Relaxed structures from a DFT study of the gas-phase reaction HfCpCl3 + cyclo[OSiH2OSiH2OSiH2OSiH2] → Hf(OSiH2OSiH2OSiH2OSiH2Cl)CpCl2; second reactant: a molecular model of a siloxane ring of four Si, surface modeled: silica

They can include metastable forms and fragments. Learned potentials proposed many of the starting structures.

A free molecule (5 C, 3 Cl, 13 H, 1 Hf, 4 O and 4 Si atoms, singlet), relaxed in ωB97X-D3(BJ):
30
pbc="F F F"
Hf -0.622 0.301 -1.758
C 0.875 -0.349 -3.646
H 0.498 -0.217 -4.659
C 0.693 -1.502 -2.835
H 0.166 -2.412 -3.124
C 1.309 -1.256 -1.581
H 1.353 -1.952 -0.744
C 1.845 0.056 -1.605
H 2.347 0.557 -0.778
C 1.582 0.613 -2.886
H 1.846 1.62 -3.209
Cl -2.328 0.343 -3.392
Cl -0.481 2.545 -1.014
O -1.432 -0.728 -0.329
Si -1.376 -2.109 0.534
H -2.636 -2.303 1.277
H -1.127 -3.245 -0.39
O -0.117 -2.06 1.578
Si 1.031 -1.082 2.182
H 0.949 -1.056 3.659
H 2.347 -1.591 1.727
O 0.862 0.44 1.589
Si 0.776 1.942 2.248
H 1.317 1.877 3.626
H 1.55 2.874 1.408
O -0.772 2.454 2.323
Si -2.278 1.847 2.345
H -3.156 2.773 3.086
H -2.779 1.56 0.991
Cl -2.243 0.061 3.374
